Relaxed structures from a DFT study of the reaction WF6 → WF5* + F* (dissociative adsorption) on bare Mo(110)

They can include metastable forms and reference structures, such as a clean host or a free molecule. Learned potentials proposed many of the starting structures, and made any amorphous part.

A slab (F6Mo64W), relaxed in r2SCAN+rVV10 with the first 32 atoms held:
71
Lattice="10.8912 0 0 -3.6304 10.2683 0 0 0 25" pbc="T T F"
Mo 0.908 1.284 6
Mo 3.63 1.284 6
Mo 6.353 1.284 6
Mo 9.076 1.284 6
Mo 0 3.851 6
Mo 2.723 3.851 6
Mo 5.446 3.851 6
Mo 8.168 3.851 6
Mo -0.908 6.418 6
Mo 1.815 6.418 6
Mo 4.538 6.418 6
Mo 7.261 6.418 6
Mo -1.815 8.985 6
Mo 0.908 8.985 6
Mo 3.63 8.985 6
Mo 6.353 8.985 6
Mo 0 0 8.223
Mo 2.723 0 8.223
Mo 5.446 0 8.223
Mo 8.168 0 8.223
Mo -0.908 2.567 8.223
Mo 1.815 2.567 8.223
Mo 4.538 2.567 8.223
Mo 7.261 2.567 8.223
Mo -1.815 5.134 8.223
Mo 0.908 5.134 8.223
Mo 3.63 5.134 8.223
Mo 6.353 5.134 8.223
Mo -2.723 7.701 8.223
Mo 0 7.701 8.223
Mo 2.723 7.701 8.223
Mo 5.446 7.701 8.223
Mo 3.589 1.238 10.395
Mo 0.884 1.292 10.443
Mo 5.46 3.864 10.437
Mo 0.922 8.972 10.449
Mo 6.351 1.283 10.46
Mo 9.063 1.299 10.461
Mo 0.016 3.839 10.466
Mo 2.721 3.839 10.461
Mo 8.16 3.859 10.473
Mo -0.901 6.412 10.458
Mo 1.832 6.413 10.459
Mo 4.548 6.413 10.466
Mo 7.272 6.433 10.457
Mo -1.826 8.97 10.469
Mo 3.62 8.992 10.455
Mo 6.345 8.988 10.462
Mo 4.495 2.5 12.467
Mo -0.954 10.236 12.503
Mo 8.173 0.04 12.578
Mo 10.875 0.02 12.589
Mo -0.865 2.569 12.593
Mo -1.793 5.15 12.582
Mo 0.922 5.154 12.571
Mo -2.716 7.697 12.58
Mo 0.018 7.694 12.586
Mo 5.447 7.73 12.571
Mo 2.705 7.752 12.588
Mo 1.817 2.603 12.725
Mo 7.29 2.589 12.687
Mo 3.66 5.162 12.656
Mo 6.37 5.164 12.672
Mo 1.858 10.259 12.652
F 4.877 1.289 14.379
F 2.925 2.72 14.587
W 5.004 3.479 14.681
F 6.841 2.71 14.831
F 3.786 5.021 14.849
F 6.218 5.046 14.831
F 4.691 2.953 16.479

A slab (F6Mo64W), relaxed in r2SCAN+rVV10 with the first 32 atoms held:
71
Lattice="10.8912 0 0 -3.6304 10.2683 0 0 0 25" pbc="T T F"
Mo 0.908 1.284 6
Mo 3.63 1.284 6
Mo 6.353 1.284 6
Mo 9.076 1.284 6
Mo 0 3.851 6
Mo 2.723 3.851 6
Mo 5.446 3.851 6
Mo 8.168 3.851 6
Mo -0.908 6.418 6
Mo 1.815 6.418 6
Mo 4.538 6.418 6
Mo 7.261 6.418 6
Mo -1.815 8.985 6
Mo 0.908 8.985 6
Mo 3.63 8.985 6
Mo 6.353 8.985 6
Mo 0 0 8.223
Mo 2.723 0 8.223
Mo 5.446 0 8.223
Mo 8.168 0 8.223
Mo -0.908 2.567 8.223
Mo 1.815 2.567 8.223
Mo 4.538 2.567 8.223
Mo 7.261 2.567 8.223
Mo -1.815 5.134 8.223
Mo 0.908 5.134 8.223
Mo 3.63 5.134 8.223
Mo 6.353 5.134 8.223
Mo -2.723 7.701 8.223
Mo 0 7.701 8.223
Mo 2.723 7.701 8.223
Mo 5.446 7.701 8.223
Mo 9.084 1.278 10.445
Mo 5.478 3.893 10.443
Mo -0.889 6.409 10.445
Mo 1.809 6.422 10.433
Mo 4.532 6.416 10.448
Mo -1.826 8.968 10.441
Mo 6.34 8.984 10.447
Mo 0.926 1.278 10.462
Mo 3.633 1.276 10.451
Mo 6.356 1.277 10.464
Mo 0.02 3.84 10.463
Mo 2.734 3.848 10.475
Mo 8.173 3.851 10.478
Mo 7.285 6.425 10.453
Mo 0.897 8.996 10.467
Mo 3.609 8.993 10.457
Mo 8.149 7.682 12.538
Mo 8.154 0.021 12.583
Mo -0.811 2.516 12.583
Mo 4.562 2.52 12.624
Mo 7.366 2.492 12.598
Mo 0.902 5.103 12.581
Mo 9.082 5.104 12.622
Mo 3.572 5.18 12.58
Mo 6.334 5.183 12.632
Mo 0.008 7.634 12.566
Mo 2.728 7.685 12.562
Mo 5.459 7.691 12.563
Mo -0.956 10.187 12.615
Mo 7.219 10.256 12.58
Mo 5.404 0.012 12.728
Mo 1.825 2.545 12.73
F 4.857 4.369 14.029
F 7.579 4.24 14.077
W 3.832 1.31 14.755
F -1.05 10.053 14.77
F 2.195 2.374 14.995
F 1.612 10.232 14.998
F 4.809 2.491 15.798

A slab (F6Mo64W), relaxed in r2SCAN+rVV10 with the first 32 atoms held:
71
Lattice="10.8912 0 0 -3.6304 10.2683 0 0 0 25" pbc="T T F"
Mo 0.908 1.284 6
Mo 3.63 1.284 6
Mo 6.353 1.284 6
Mo 9.076 1.284 6
Mo 0 3.851 6
Mo 2.723 3.851 6
Mo 5.446 3.851 6
Mo 8.168 3.851 6
Mo -0.908 6.418 6
Mo 1.815 6.418 6
Mo 4.538 6.418 6
Mo 7.261 6.418 6
Mo -1.815 8.985 6
Mo 0.908 8.985 6
Mo 3.63 8.985 6
Mo 6.353 8.985 6
Mo 0 0 8.223
Mo 2.723 0 8.223
Mo 5.446 0 8.223
Mo 8.168 0 8.223
Mo -0.908 2.567 8.223
Mo 1.815 2.567 8.223
Mo 4.538 2.567 8.223
Mo 7.261 2.567 8.223
Mo -1.815 5.134 8.223
Mo 0.908 5.134 8.223
Mo 3.63 5.134 8.223
Mo 6.353 5.134 8.223
Mo -2.723 7.701 8.223
Mo 0 7.701 8.223
Mo 2.723 7.701 8.223
Mo 5.446 7.701 8.223
Mo 0.903 1.282 10.449
Mo 8.17 3.85 10.447
Mo -0.909 6.418 10.449
Mo 4.538 6.422 10.45
Mo 0.909 8.983 10.447
Mo 3.622 1.289 10.462
Mo 6.343 1.291 10.451
Mo 9.075 1.283 10.452
Mo 0.009 3.844 10.455
Mo 2.735 3.842 10.475
Mo 5.438 3.857 10.462
Mo 1.824 6.411 10.455
Mo 7.261 6.416 10.46
Mo -1.813 8.985 10.46
Mo 3.63 8.986 10.452
Mo 6.353 8.984 10.461
Mo 8.167 0.001 12.586
Mo 4.58 2.538 12.644
Mo 1.795 2.563 12.645
Mo 7.277 2.57 12.572
Mo 9.971 2.564 12.572
Mo -1.813 5.133 12.587
Mo 0.881 5.154 12.554
Mo 3.627 5.154 12.645
Mo 6.373 5.151 12.566
Mo -2.719 7.699 12.591
Mo 0.001 7.699 12.587
Mo 2.723 7.714 12.572
Mo 5.454 7.714 12.585
Mo -0.917 10.245 12.568
Mo 1.818 10.252 12.572
Mo 7.25 10.256 12.584
F 4.48 2.615 14.859
F 1.941 2.814 14.858
F 3.445 4.92 14.861
W 3.272 3.455 16.128
F 3.132 1.879 17.076
F 4.674 4.107 17.139
F 1.985 4.386 17.067

A slab (F6Mo64W, net moment 1 μB), relaxed in r2SCAN+rVV10 with the first 32 atoms held:
71
Lattice="10.8912 0 0 -3.6304 10.2683 0 0 0 25" pbc="T T F"
Mo 0.908 1.284 6
Mo 3.63 1.284 6
Mo 6.353 1.284 6
Mo 9.076 1.284 6
Mo 0 3.851 6
Mo 2.723 3.851 6
Mo 5.446 3.851 6
Mo 8.168 3.851 6
Mo -0.908 6.418 6
Mo 1.815 6.418 6
Mo 4.538 6.418 6
Mo 7.261 6.418 6
Mo -1.815 8.985 6
Mo 0.908 8.985 6
Mo 3.63 8.985 6
Mo 6.353 8.985 6
Mo 0 0 8.223
Mo 2.723 0 8.223
Mo 5.446 0 8.223
Mo 8.168 0 8.223
Mo -0.908 2.567 8.223
Mo 1.815 2.567 8.223
Mo 4.538 2.567 8.223
Mo 7.261 2.567 8.223
Mo -1.815 5.134 8.223
Mo 0.908 5.134 8.223
Mo 3.63 5.134 8.223
Mo 6.353 5.134 8.223
Mo -2.723 7.701 8.223
Mo 0 7.701 8.223
Mo 2.723 7.701 8.223
Mo 5.446 7.701 8.223
Mo 0.903 1.281 10.447
Mo 8.169 3.85 10.447
Mo -0.908 6.418 10.449
Mo 4.539 6.423 10.447
Mo 0.908 8.984 10.447
Mo 3.621 1.289 10.461
Mo 6.342 1.292 10.452
Mo 9.075 1.284 10.453
Mo 0.01 3.843 10.456
Mo 2.737 3.84 10.475
Mo 5.437 3.857 10.461
Mo 1.825 6.41 10.456
Mo 7.261 6.416 10.459
Mo -1.813 8.985 10.459
Mo 3.63 8.985 10.453
Mo 6.353 8.985 10.461
Mo 8.166 0.001 12.586
Mo 1.801 2.562 12.643
Mo 7.275 2.573 12.571
Mo 9.974 2.562 12.571
Mo -1.813 5.133 12.587
Mo 3.63 5.149 12.644
Mo 0.877 5.156 12.555
Mo 6.371 5.154 12.566
Mo -2.719 7.698 12.59
Mo 0.001 7.699 12.587
Mo 2.725 7.712 12.571
Mo 5.453 7.717 12.584
Mo -0.921 10.244 12.566
Mo 1.814 10.254 12.57
Mo 7.248 10.256 12.584
Mo 4.578 2.538 12.651
F 4.496 2.596 14.829
F 1.94 2.838 14.83
F 3.417 4.926 14.829
W 3.28 3.457 16.137
F 2.997 1.839 16.969
F 4.713 4.261 16.967
F 2.109 4.286 17.319

A slab (F6Mo64W), relaxed in r2SCAN+rVV10 with the first 32 atoms held:
71
Lattice="10.8912 0 0 -3.6304 10.2683 0 0 0 25" pbc="T T F"
Mo 0.908 1.284 6
Mo 3.63 1.284 6
Mo 6.353 1.284 6
Mo 9.076 1.284 6
Mo 0 3.851 6
Mo 2.723 3.851 6
Mo 5.446 3.851 6
Mo 8.168 3.851 6
Mo -0.908 6.418 6
Mo 1.815 6.418 6
Mo 4.538 6.418 6
Mo 7.261 6.418 6
Mo -1.815 8.985 6
Mo 0.908 8.985 6
Mo 3.63 8.985 6
Mo 6.353 8.985 6
Mo 0 0 8.223
Mo 2.723 0 8.223
Mo 5.446 0 8.223
Mo 8.168 0 8.223
Mo -0.908 2.567 8.223
Mo 1.815 2.567 8.223
Mo 4.538 2.567 8.223
Mo 7.261 2.567 8.223
Mo -1.815 5.134 8.223
Mo 0.908 5.134 8.223
Mo 3.63 5.134 8.223
Mo 6.353 5.134 8.223
Mo -2.723 7.701 8.223
Mo 0 7.701 8.223
Mo 2.723 7.701 8.223
Mo 5.446 7.701 8.223
Mo 3.617 1.232 10.431
Mo 0.892 1.298 10.433
Mo 0.002 3.853 10.447
Mo -0.891 6.405 10.445
Mo 7.275 6.432 10.446
Mo 6.348 1.279 10.479
Mo 9.064 1.296 10.45
Mo 2.735 3.839 10.453
Mo 5.448 3.859 10.455
Mo 8.158 3.858 10.464
Mo 1.835 6.404 10.461
Mo 4.545 6.404 10.461
Mo -1.818 8.974 10.473
Mo 0.917 8.975 10.478
Mo 3.624 8.986 10.45
Mo 6.348 8.992 10.451
Mo 8.168 7.697 12.549
Mo 0.009 0.002 12.581
Mo 2.616 0.021 12.556
Mo 8.146 0.024 12.576
Mo -0.897 2.57 12.576
Mo 1.794 2.556 12.58
Mo 4.48 2.552 12.603
Mo -1.769 5.156 12.568
Mo 0.919 5.166 12.569
Mo 6.4 5.196 12.629
Mo 0.044 7.663 12.624
Mo 2.792 7.688 12.565
Mo 5.447 7.742 12.571
Mo 5.551 0.025 12.704
Mo 7.331 2.594 12.671
Mo 3.679 5.108 12.74
F 0.21 9.335 14.018
F 4.995 1.361 14.389
W 5.171 3.606 14.75
F 6.385 5.17 14.783
F 6.956 2.783 14.886
F 3.886 5.149 14.906
F 3.932 2.932 15.969

A slab (F6Mo64W), relaxed in r2SCAN+rVV10 with the first 32 atoms held:
71
Lattice="10.8912 0 0 -3.6304 10.2683 0 0 0 25" pbc="T T F"
Mo 0.908 1.284 6
Mo 3.63 1.284 6
Mo 6.353 1.284 6
Mo 9.076 1.284 6
Mo 0 3.851 6
Mo 2.723 3.851 6
Mo 5.446 3.851 6
Mo 8.168 3.851 6
Mo -0.908 6.418 6
Mo 1.815 6.418 6
Mo 4.538 6.418 6
Mo 7.261 6.418 6
Mo -1.815 8.985 6
Mo 0.908 8.985 6
Mo 3.63 8.985 6
Mo 6.353 8.985 6
Mo 0 0 8.223
Mo 2.723 0 8.223
Mo 5.446 0 8.223
Mo 8.168 0 8.223
Mo -0.908 2.567 8.223
Mo 1.815 2.567 8.223
Mo 4.538 2.567 8.223
Mo 7.261 2.567 8.223
Mo -1.815 5.134 8.223
Mo 0.908 5.134 8.223
Mo 3.63 5.134 8.223
Mo 6.353 5.134 8.223
Mo -2.723 7.701 8.223
Mo 0 7.701 8.223
Mo 2.723 7.701 8.223
Mo 5.446 7.701 8.223
Mo 3.609 1.244 10.444
Mo 0.892 1.293 10.439
Mo 5.447 3.852 10.429
Mo -0.888 6.403 10.449
Mo 7.286 6.448 10.436
Mo 3.635 8.983 10.449
Mo 6.344 1.29 10.463
Mo 9.054 1.299 10.463
Mo -0.001 3.85 10.451
Mo 2.738 3.836 10.462
Mo 8.152 3.865 10.464
Mo 1.834 6.4 10.461
Mo 4.558 6.402 10.458
Mo -1.809 8.982 10.478
Mo 0.919 8.973 10.473
Mo 6.344 8.999 10.451
Mo -2.719 7.715 12.543
Mo 2.639 0.028 12.577
Mo 8.135 0.007 12.578
Mo 4.486 2.493 12.623
Mo 1.772 2.556 12.572
Mo 9.982 2.563 12.569
Mo -1.758 5.145 12.576
Mo 0.91 5.161 12.576
Mo 6.424 5.211 12.641
Mo 2.799 7.638 12.572
Mo 0.038 7.663 12.63
Mo 5.436 7.754 12.578
Mo 1.872 10.189 12.596
Mo -3.621 10.267 12.584
Mo 7.209 2.609 12.7
Mo 3.69 5.083 12.715
F 0.293 9.438 14.046
W 5.447 3.831 14.685
F 4.345 2.194 14.8
F 6.578 5.441 14.83
F 7.063 2.697 14.879
F 3.835 4.964 14.897
F 5.442 3.814 16.597

A slab (F6Mo64W), relaxed in r2SCAN+rVV10 with the first 32 atoms held:
71
Lattice="10.8912 0 0 -3.6304 10.2683 0 0 0 25" pbc="T T F"
Mo 0.908 1.284 6
Mo 3.63 1.284 6
Mo 6.353 1.284 6
Mo 9.076 1.284 6
Mo 0 3.851 6
Mo 2.723 3.851 6
Mo 5.446 3.851 6
Mo 8.168 3.851 6
Mo -0.908 6.418 6
Mo 1.815 6.418 6
Mo 4.538 6.418 6
Mo 7.261 6.418 6
Mo -1.815 8.985 6
Mo 0.908 8.985 6
Mo 3.63 8.985 6
Mo 6.353 8.985 6
Mo 0 0 8.223
Mo 2.723 0 8.223
Mo 5.446 0 8.223
Mo 8.168 0 8.223
Mo -0.908 2.567 8.223
Mo 1.815 2.567 8.223
Mo 4.538 2.567 8.223
Mo 7.261 2.567 8.223
Mo -1.815 5.134 8.223
Mo 0.908 5.134 8.223
Mo 3.63 5.134 8.223
Mo 6.353 5.134 8.223
Mo -2.723 7.701 8.223
Mo 0 7.701 8.223
Mo 2.723 7.701 8.223
Mo 5.446 7.701 8.223
Mo 9.074 1.281 10.447
Mo 8.184 3.836 10.433
Mo 5.459 3.902 10.431
Mo -1.83 8.971 10.446
Mo 6.337 8.997 10.445
Mo 0.918 1.277 10.464
Mo 3.628 1.275 10.455
Mo 6.341 1.295 10.453
Mo 0.012 3.838 10.451
Mo 2.728 3.855 10.48
Mo -0.902 6.41 10.451
Mo 1.822 6.417 10.45
Mo 4.528 6.428 10.478
Mo 7.263 6.429 10.473
Mo 0.901 8.998 10.461
Mo 3.61 8.998 10.461
Mo -2.723 7.706 12.549
Mo 4.596 2.582 12.603
Mo 7.281 2.578 12.58
Mo 9.974 2.563 12.576
Mo 0.93 5.11 12.576
Mo 6.46 5.113 12.556
Mo 9.067 5.132 12.582
Mo -0.002 7.66 12.571
Mo 2.653 7.714 12.565
Mo 5.402 7.74 12.624
Mo -0.955 10.206 12.629
Mo 4.526 10.236 12.569
Mo 7.214 10.246 12.569
Mo 5.397 0.026 12.739
Mo 1.745 2.54 12.672
Mo 3.525 5.109 12.704
F 5.236 6.068 14.018
F 4.081 3.773 14.389
W 3.904 1.527 14.748
F -0.94 10.231 14.783
F 2.12 2.35 14.887
F 1.56 10.253 14.906
F 5.135 2.2 15.977

A slab (F6Mo64W), relaxed in r2SCAN+rVV10 with the first 32 atoms held:
71
Lattice="10.8912 0 0 -3.6304 10.2683 0 0 0 25" pbc="T T F"
Mo 0.908 1.284 6
Mo 3.63 1.284 6
Mo 6.353 1.284 6
Mo 9.076 1.284 6
Mo 0 3.851 6
Mo 2.723 3.851 6
Mo 5.446 3.851 6
Mo 8.168 3.851 6
Mo -0.908 6.418 6
Mo 1.815 6.418 6
Mo 4.538 6.418 6
Mo 7.261 6.418 6
Mo -1.815 8.985 6
Mo 0.908 8.985 6
Mo 3.63 8.985 6
Mo 6.353 8.985 6
Mo 0 0 8.223
Mo 2.723 0 8.223
Mo 5.446 0 8.223
Mo 8.168 0 8.223
Mo -0.908 2.567 8.223
Mo 1.815 2.567 8.223
Mo 4.538 2.567 8.223
Mo 7.261 2.567 8.223
Mo -1.815 5.134 8.223
Mo 0.908 5.134 8.223
Mo 3.63 5.134 8.223
Mo 6.353 5.134 8.223
Mo -2.723 7.701 8.223
Mo 0 7.701 8.223
Mo 2.723 7.701 8.223
Mo 5.446 7.701 8.223
Mo 3.602 1.251 10.444
Mo -0.004 3.854 10.448
Mo 5.446 3.852 10.429
Mo 7.281 6.451 10.436
Mo 0.922 8.973 10.438
Mo 6.333 8.998 10.45
Mo 0.892 1.29 10.472
Mo 6.334 1.293 10.461
Mo 9.053 1.296 10.461
Mo 2.731 3.844 10.464
Mo 8.147 3.864 10.458
Mo -0.891 6.414 10.451
Mo 1.837 6.402 10.464
Mo 4.557 6.407 10.463
Mo -1.821 8.99 10.478
Mo 3.63 8.983 10.45
Mo -2.713 7.71 12.544
Mo 8.193 0.014 12.577
Mo 10.842 0.024 12.631
Mo 4.489 2.494 12.623
Mo 1.72 2.595 12.595
Mo 9.9 2.618 12.572
Mo -1.763 5.143 12.578
Mo 0.924 5.105 12.578
Mo 6.399 5.227 12.64
Mo -0.004 7.71 12.583
Mo 2.722 7.699 12.57
Mo 5.437 7.761 12.576
Mo -0.852 10.2 12.576
Mo 1.819 10.223 12.573
Mo 7.192 2.606 12.714
Mo 3.689 5.1 12.7
F 1.54 0.853 14.045
W 5.425 3.847 14.686
F 4.238 2.271 14.8
F 6.568 5.449 14.83
F 7.034 2.711 14.899
F 3.814 4.99 14.878
F 5.407 3.841 16.598
